Relaxed structures: Sr2Y2CP2

A uniaxial stress strained Sr2Y2CP2 along [1-100]. Positive strain is tensile. Indices refer to the conventional cell of the ordered crystal (P-6m2). The atoms and the rest of the lattice relaxed, so that the only stress is the imposed one.

Sr2Y2CP2 (P-6m2), -1.5% uniaxial strain along [1-100], relaxed in PBEsol (Quantum ESPRESSO):
{"group": "Amm2", "cell": {"a": 12.427, "b": 4.173, "c": 7.049}, "sites": [["C", "2a", 0, 0, 0.6652], ["P", "4c", 0.3672, 0, 0.3322], ["Sr", "4c", 0.2257, 0, 0.6705], ["Y", "2a", 0, 0, 0.3287], ["Y", "2b", 0.5, 0, 0.6674]]}

Sr2Y2CP2 (P-6m2), +1.5% uniaxial strain along [1-100], relaxed in PBEsol (Quantum ESPRESSO):
{"group": "Amm2", "cell": {"a": 12.383, "b": 4.096, "c": 7.264}, "sites": [["C", "2a", 0, 0, 0.3323], ["P", "4c", 0.367, 0, 0.6656], ["Sr", "4c", 0.2255, 0, 0.3366], ["Y", "2a", 0, 0, 0.6629], ["Y", "2b", 0.5, 0, 0.3337]]}

Sr2Y2CP2 (P-6m2), +3% uniaxial strain along [1-100], relaxed in PBEsol (Quantum ESPRESSO):
{"group": "Amm2", "cell": {"a": 12.35, "b": 4.064, "c": 7.371}, "sites": [["C", "2a", 0, 0, 0.3316], ["P", "4c", 0.3669, 0, 0.6647], ["Sr", "4c", 0.2253, 0, 0.3393], ["Y", "2a", 0, 0, 0.6599], ["Y", "2b", 0.5, 0, 0.3338]]}

Sr2Y2CP2 (P-6m2), +3% uniaxial strain along [1-100], other dimensions held, relaxed in PBEsol (Quantum ESPRESSO):
{"group": "Amm2", "cell": {"a": 12.408, "b": 4.132, "c": 7.371}, "sites": [["C", "2a", 0, 0, 0.3323], ["P", "4c", 0.3672, 0, 0.6654], ["Sr", "4c", 0.2257, 0, 0.3372], ["Y", "2a", 0, 0, 0.6625], ["Y", "2b", 0.5, 0, 0.3333]]}
